Crystal record: MgPdAu6 (I4/mmm)

The starting structure is a guess, made by putting other elements into another crystal's structure, and relaxing or resizing it with learned potentials.

The geometry is from r2SCAN (our DFT code, 500 eV cutoff) under symmetry constraints. Values from PBEsol (our DFT code) and the machine-learned potential PET-OMAD-S follow a separate relaxation.

Computing times, on virtual CPUs of a shared Intel Xeon server
Method | k-points | One run
r2SCAN (our DFT code) | 9×9×9 | 2.1 min on 1 CPU
r2SCAN (VASP) | 9×9×9 | not given
PBEsol (our DFT code) | 9×9×9 | 87 s on 1 CPU
HSE06 (our DFT code) | 9×9×9 | 82 s on 16 CPUs
PET-OMAD-S | n/a | under 1 s on 1 CPU
One run is the wall time to compute the 8-atom cell from scratch, at fixed geometry with those k-points, plus any analysis of its bands, orbitals and charges, which differs between methods.

The density of states is a broadened average over interpolated bands, and can be 20% or more from the value at the Fermi level itself.

data_MgPdAu6
_symmetry_space_group_name_H-M 'I4/mmm'
_symmetry_Int_Tables_number 139
_cell_length_a 4.038
_cell_length_b 4.038
_cell_length_c 16.711
_cell_angle_alpha 90
_cell_angle_beta 90
_cell_angle_gamma 90
loop_
_atom_site_label
_atom_site_fract_x
_atom_site_fract_y
_atom_site_fract_z
Mg1 0 0 0
Pd1 0 0 0.5
Au1 0 0 0.2539
Au2 0 0.5 0.1201

Property | r2SCAN | PBEsol | PET-OMAD-S
Formation energy (eV/atom) | −0.266 | −0.260 | −0.259
Volume per atom (Å³) | 17.03 | 16.59 | 16.52
Bulk modulus (GPa) | n/a | 158 | 150
Density of states at E_F (states/eV per atom) | 0.29 | 0.30 | n/a
Shear modulus (GPa) | n/a | 30 | 34
Debye temperature from elasticity (K) | n/a | 179 | 191
Highest phonon at Γ (cm⁻¹) | n/a | 258 | 259

It has no band gap in r2SCAN. It has none in HSE06 either.

At 0 K, PBEsol finds no imaginary vibration at the zone centre.